Relaxed structures: amorphous Fe74Co16Zr10

A learned potential made each cell by melting and quenching, and DFT then relaxed it at 0 K.

A cell of the glass, with its volume free (16 Co, 74 Fe and 10 Zr atoms), relaxed in r2SCAN:
100
Lattice="10.8799 0 0 0 10.8799 0 0 0 10.8799" pbc="T T T"
Fe 10.062 3.85 0.106
Co 3.21 4.305 0.106
Co 3.078 6.604 0.134
Fe 7.327 4.086 0.207
Co 2.83 9.4 0.439
Fe 5.114 10.193 0.5
Fe 5.451 5.894 0.608
Fe 6.614 8.18 0.73
Fe 7.462 10.554 0.702
Fe 9.828 0.03 0.919
Fe 7.993 6.215 1
Fe 8.519 2.05 1.086
Fe 0.373 9.064 1.071
Fe 10.382 6.495 1.217
Fe 1.489 0.56 1.281
Fe 5.096 3.416 1.402
Fe 1.063 4.624 1.481
Fe 1.74 7.287 1.782
Fe 2.65 2.703 1.931
Fe 4.25 8.163 1.931
Fe 6.167 1.375 2.013
Co 0.011 2.239 1.974
Fe 3.931 0.468 2.358
Fe 9.481 4.151 2.504
Zr 8.696 8.773 2.537
Zr 3.526 5.425 2.581
Fe 6.093 9.745 2.682
Fe 2.259 9.593 2.814
Fe 6.744 4.733 2.893
Fe 6.289 7.102 2.862
Fe 0.006 10.707 3.096
Fe 8.251 0.477 3.173
Fe 8.911 6.314 3.257
Fe 0.22 8.191 3.4
Fe 1.355 3.656 3.724
Fe 0.586 5.907 3.68
Fe 1.913 1.239 3.856
Fe 7.383 2.636 3.99
Zr 4.318 2.862 4.18
Fe 2.65 7.532 4.195
Fe 5.821 0.525 4.392
Co 3.521 10.574 4.632
Zr 10.197 2.219 4.728
Fe 4.936 5.726 4.784
Co 8.877 4.688 4.864
Fe 7.472 9.481 4.896
Co 7.22 6.563 4.962
Zr 5.062 8.44 4.963
Fe 2.594 5.163 5.137
Fe 1.21 9.452 5.094
Fe 9.787 10.325 5.206
Fe 6.608 4.313 5.585
Fe 7.92 0.893 5.657
Zr 9.606 7.588 5.675
Fe 0.114 4.921 5.867
Fe 1.897 3.016 6.112
Co 1.349 7.258 6.122
Fe 1.153 0.666 6.177
Fe 5.966 2.177 6.25
Fe 3.588 1.207 6.487
Fe 8.435 3.106 6.599
Co 3.639 6.793 6.577
Fe 2.999 9.397 6.635
Fe 5.674 10.592 6.75
Fe 4.293 4.059 6.854
Fe 7.137 7.939 6.925
Fe 5.798 6.053 7.071
Fe 8.301 9.943 7.243
Fe 8.423 5.55 7.26
Fe 9.804 1.107 7.422
Fe 2.044 5.273 7.507
Zr 0.116 9.564 7.765
Fe 5.003 8.348 7.906
Co 7.359 1.346 7.981
Fe 10.851 6.459 7.952
Zr 10.862 3.563 8.181
Fe 6.75 3.904 8.227
Co 1.807 1.208 8.389
Fe 4.91 1.94 8.373
Fe 8.949 7.814 8.453
Fe 2.83 3.375 8.732
Zr 2.377 7.812 8.816
Fe 3.517 10.366 8.776
Fe 4.195 5.76 8.97
Fe 5.903 10.717 9.122
Co 8.626 2.772 9.332
Fe 6.809 6.421 9.4
Co 7.044 8.829 9.355
Fe 8.638 0.016 9.55
Fe 9.246 5.711 9.742
Co 5.177 3.851 9.874
Fe 10.51 1.481 9.998
Fe 1.204 5.369 9.992
Co 0.149 7.668 10.037
Fe 1.118 10.452 10.042
Fe 4.716 8.055 10.21
Fe 6.58 1.844 10.368
Zr 3.669 1.43 10.641
Co 1.362 2.782 10.647
Fe 8.992 8.481 10.77

A cell of the glass, with its volume free (16 Co, 74 Fe and 10 Zr atoms), relaxed in r2SCAN:
100
Lattice="10.89 0 0 0 10.89 0 0 0 10.89" pbc="T T T"
Co 5.734 4.856 0.013
Fe 0.956 9.687 0.15
Fe 3.456 9.707 0.053
Co 4.805 0.849 0.341
Fe 6.831 2.663 0.264
Fe 1.436 3.033 0.313
Fe 0.047 0.944 0.52
Fe 9.616 2.833 0.557
Fe 4.315 6.993 0.819
Fe 6.981 0.222 0.915
Fe 9.399 6.336 0.92
Fe 5.66 9.001 0.942
Fe 2.772 4.971 0.971
Fe 9.341 10.164 1.11
Fe 2.344 0.64 1.419
Co 0.055 4.618 1.611
Fe 8.005 8.311 1.635
Co 4.721 3.832 1.672
Fe 10.726 8.211 1.819
Zr 6.608 6.049 2.17
Co 1.224 6.339 2.448
Fe 4.468 10.788 2.449
Fe 6.031 1.916 2.454
Zr 2.621 8.735 2.491
Zr 8.427 3.683 2.615
Fe 0.393 10.484 2.59
Co 3.476 2.257 2.734
Fe 9.028 0.998 2.914
Zr 0.542 2.329 2.942
Fe 3.842 6.122 3.12
Fe 5.247 8.168 3.181
Fe 9.654 6.558 3.297
Fe 2.342 4.26 3.545
Zr 6.84 10.317 3.639
Fe 5.303 3.934 3.924
Fe 9.339 9.397 3.881
Fe 2.373 0.462 3.996
Fe 7.659 7.59 4.171
Fe 0.573 8.635 4.2
Fe 10.738 4.631 4.416
Fe 4.836 1.36 4.588
Fe 7.967 5.156 4.643
Fe 7.092 2.32 4.673
Fe 1.581 6.492 4.676
Co 4.184 9.956 4.749
Fe 5.736 6.256 4.809
Fe 0.032 0.385 4.947
Fe 9.482 2.62 5.051
Fe 3.635 7.709 5.113
Co 3.336 2.974 5.411
Fe 3.681 5.319 5.44
Fe 8.504 0.448 5.505
Co 5.849 8.462 5.599
Fe 1.026 2.435 5.718
Fe 8.014 9.043 6.044
Zr 10.061 6.852 6.06
Fe 1.806 9.325 6.097
Co 5.933 4.253 6.179
Fe 3.111 0.61 6.323
Fe 1.563 4.646 6.321
Fe 5.942 0.034 6.56
Fe 8.381 4.199 6.739
Fe 10.177 9.805 6.651
Fe 7.374 6.568 6.753
Fe 7.331 2.079 7.038
Fe 4.162 9.178 7.143
Fe 4.87 2.279 7.188
Fe 9.889 1.515 7.283
Fe 5.073 6.605 7.35
Zr 2.413 6.894 7.482
Fe 10.624 3.957 7.599
Fe 3.828 4.409 7.63
Fe 1.087 0.277 7.695
Fe 2.203 2.485 7.854
Fe 6.497 8.688 7.889
Fe 8.058 10.749 7.948
Co 8.883 8.273 8.209
Fe 0.426 8.572 8.38
Co 0.092 6.25 8.51
Fe 3.904 0.535 8.574
Fe 6.349 4.268 8.596
Fe 8.768 5.714 8.614
Co 2.476 9.492 8.742
Fe 8.598 3.073 8.99
Fe 6.33 1.441 9.115
Fe 1.831 4.568 9.134
Co 0.095 2.258 9.339
Fe 10.172 10.497 9.295
Fe 4.31 8.069 9.369
Fe 5.604 10.094 9.534
Fe 4.031 5.721 9.619
Co 1.993 0.789 9.966
Zr 3.987 2.94 9.993
Zr 6.801 7.024 9.967
Fe 10.503 4.649 10.138
Fe 7.838 9.549 10.126
Co 8.654 1.087 10.284
Fe 9.821 8.173 10.377
Zr 1.613 7.105 10.612
Fe 8.11 4.679 10.756

A cell of the glass, with its volume free (16 Co, 74 Fe and 10 Zr atoms), relaxed in r2SCAN:
100
Lattice="10.8906 0 0 0 10.8906 0 0 0 10.8906" pbc="T T T"
Fe 7.524 0.555 0.031
Zr 1.074 9.866 0.197
Co 9.8 1.033 0.347
Fe 1.235 1.887 0.374
Fe 3.778 2.539 0.675
Fe 1.274 4.986 0.728
Co 10.749 7.415 0.697
Fe 6.382 9.273 0.671
Zr 5.325 6.693 0.815
Fe 2.506 7.409 0.882
Fe 8.218 7.379 0.991
Fe 8.164 3.079 1.245
Fe 9.746 5.295 1.298
Fe 5.737 3.917 1.486
Fe 4.064 9.418 1.47
Fe 10.584 3.073 1.79
Fe 2.961 0.62 1.917
Fe 3.326 5.056 1.857
Zr 5.904 1.071 2.031
Fe 0.333 0.591 2.274
Fe 7.478 5.349 2.279
Fe 8.192 9.904 2.283
Fe 1.976 2.898 2.502
Fe 10.352 8.922 2.491
Co 8.947 1.431 2.708
Fe 1.164 6.847 2.787
Fe 3.792 7.437 2.942
Fe 6.752 7.621 2.909
Co 1.756 9.237 2.906
Fe 4.217 3.084 3.163
Fe 9.297 6.726 3.203
Co 5.849 9.696 3.327
Fe 5.275 5.463 3.421
Fe 9.161 4.034 3.598
Fe 0.627 4.669 3.636
Fe 6.849 3.16 3.667
Co 1.962 0.728 4.044
Fe 0.216 2.286 4.101
Fe 7.439 0.343 4.21
Fe 3.702 9.786 4.187
Co 3.097 5.105 4.317
Fe 10.107 10.629 4.331
Fe 4.765 1.252 4.489
Co 0.055 7.84 4.748
Fe 7.169 5.882 4.829
Fe 5.234 7.889 4.878
Fe 9.036 1.969 5.044
Fe 2.596 7.437 4.966
Zr 8.21 8.488 5.069
Fe 2.443 2.823 5.242
Fe 5.086 3.814 5.311
Fe 1.457 9.672 5.334
Fe 9.665 5.702 5.352
Fe 6.79 1.949 5.924
Fe 8.079 3.99 5.854
Fe 1.213 5.643 5.896
Fe 3.005 0.398 6.121
Zr 5.788 10.343 6.211
Fe 0.364 1.007 6.317
Fe 5.026 6.059 6.261
Fe 0.067 3.554 6.373
Fe 8.444 0.086 6.476
Fe 3.55 8.917 6.661
Fe 10.342 9.578 6.678
Fe 4.543 2.013 6.804
Fe 1.294 7.924 7.093
Fe 9.969 7.149 7.187
Fe 8.971 2.282 7.417
Co 7.627 6.384 7.431
Fe 5.872 8.012 7.442
Zr 3.179 4.406 7.454
Fe 2.177 1.926 7.844
Zr 6.345 3.878 7.828
Fe 9.25 4.771 7.847
Co 3.245 6.921 7.81
Fe 8.291 8.757 7.975
Fe 1.679 10.199 7.991
Co 4.171 0.03 8.204
Fe 0.728 5.561 8.293
Fe 6.553 1.193 8.396
Fe 5.283 6.224 8.848
Fe 8.903 0.136 8.854
Fe 0.202 1.046 9.017
Fe 10.561 9.008 8.995
Fe 4.305 2.295 9.125
Co 6.585 9.899 9.121
Fe 8.321 2.451 9.625
Fe 9.547 6.813 9.615
Fe 1.333 7.458 9.569
Zr 3.968 8.707 9.623
Co 7.044 7.654 9.726
Co 2.198 3.461 9.818
Zr 10.454 3.67 9.94
Fe 2.74 0.648 9.961
Co 2.973 5.869 9.988
Fe 4.658 4.377 10.231
Zr 7.535 5.053 10.336
Fe 5.038 0.293 10.535
Co 6.182 2.524 10.52
Fe 8.828 9.309 10.654

A cell of the glass, with its volume free (16 Co, 74 Fe and 10 Zr atoms), relaxed in r2SCAN:
100
Lattice="10.8916 0 0 0 10.8916 0 0 0 10.8916" pbc="T T T"
Fe 2.147 4.451 0.053
Co 9.449 6.12 0.154
Fe 3.654 6.753 0.206
Fe 7.882 8.435 0.392
Zr 7.389 0.53 0.547
Zr 6.732 5.489 0.579
Fe 2.08 8.669 0.58
Fe 8.571 3.22 0.828
Fe 10.467 8.13 0.81
Co 10.723 4.292 0.871
Fe 4.486 9.409 0.917
Co 9.963 1.376 1.006
Fe 0.621 10.447 1.027
Fe 1.336 2.061 1.11
Fe 1.531 6.378 1.445
Fe 3.59 2.671 1.659
Fe 6.029 3.103 1.891
Fe 3.996 5.274 2.007
Fe 5.608 7.478 1.976
Fe 5.185 0.677 2.31
Fe 8.142 7.074 2.343
Fe 9.412 9.904 2.28
Co 3.197 7.869 2.415
Fe 2.63 10.616 2.428
Co 1.775 4.094 2.496
Fe 7.039 9.679 2.607
Co 8.212 4.457 2.746
Co 10.556 2.935 2.904
Fe 0.868 8.549 2.885
Zr 10.448 5.798 3.113
Fe 0.217 0.594 3.207
Zr 8.145 1.654 3.333
Co 4.81 9.355 3.315
Fe 6.095 5.425 3.418
Fe 2.269 1.96 3.658
Co 2.24 6.075 3.739
Co 5.336 2.359 4.123
Fe 3.834 4.137 4.149
Fe 9.495 8.103 4.127
Fe 4.362 6.965 4.217
Fe 6.804 7.905 4.163
Fe 3.975 0.427 4.564
Fe 2.708 9.133 4.601
Fe 8.122 5.968 4.667
Co 6.341 10.877 4.658
Fe 9.264 3.791 4.897
Fe 8.603 10.313 4.884
Fe 0.083 9.771 4.988
Fe 6.94 3.756 5.091
Zr 0.957 3.862 5.192
Fe 1.07 7.362 5.204
Fe 10.285 1.553 5.322
Fe 5.255 8.935 5.607
Fe 1.607 0.571 5.656
Fe 2.864 5.486 5.995
Fe 10.17 5.929 6.013
Fe 5.818 6.39 6.07
Fe 8.04 1.514 6.173
Fe 5.678 1.646 6.429
Fe 5.13 4.222 6.446
Fe 3.479 7.665 6.528
Zr 3.186 2.484 6.633
Zr 8.071 8.027 6.636
Co 3.746 10.323 6.652
Fe 10.514 8.176 6.941
Fe 1.613 9.273 6.921
Fe 7.923 5.332 7.06
Fe 6.621 10.365 7.052
Fe 9.703 3.545 7.309
Fe 0.647 2.151 7.637
Co 1.401 6.898 7.65
Zr 9.939 10.779 7.612
Fe 7.278 3.158 7.687
Fe 1.242 4.51 7.946
Fe 5.7 8.135 7.915
Fe 2.053 0.342 8.241
Fe 4.394 0.667 8.483
Fe 10.072 5.916 8.462
Fe 5.022 2.975 8.6
Zr 3.725 5.609 8.56
Fe 6.829 1.071 8.77
Co 6.211 5.103 8.775
Zr 3.36 8.781 9.067
Fe 7.683 9.415 9.074
Fe 7.752 6.826 9.187
Fe 9.749 8.146 9.282
Fe 9.056 1.974 9.39
Fe 2.686 2.491 9.544
Fe 8.547 4.43 9.484
Fe 0.817 9.441 9.52
Co 0.071 3.415 9.71
Fe 0.498 1.03 9.886
Fe 5.605 10.154 9.892
Fe 1.13 6.721 9.98
Co 6.759 3.034 10.227
Fe 5.716 7.717 10.276
Fe 9.578 10.291 10.46
Fe 2.819 0.155 10.711
Fe 4.912 1.547 10.745
Fe 4.524 4.062 10.738
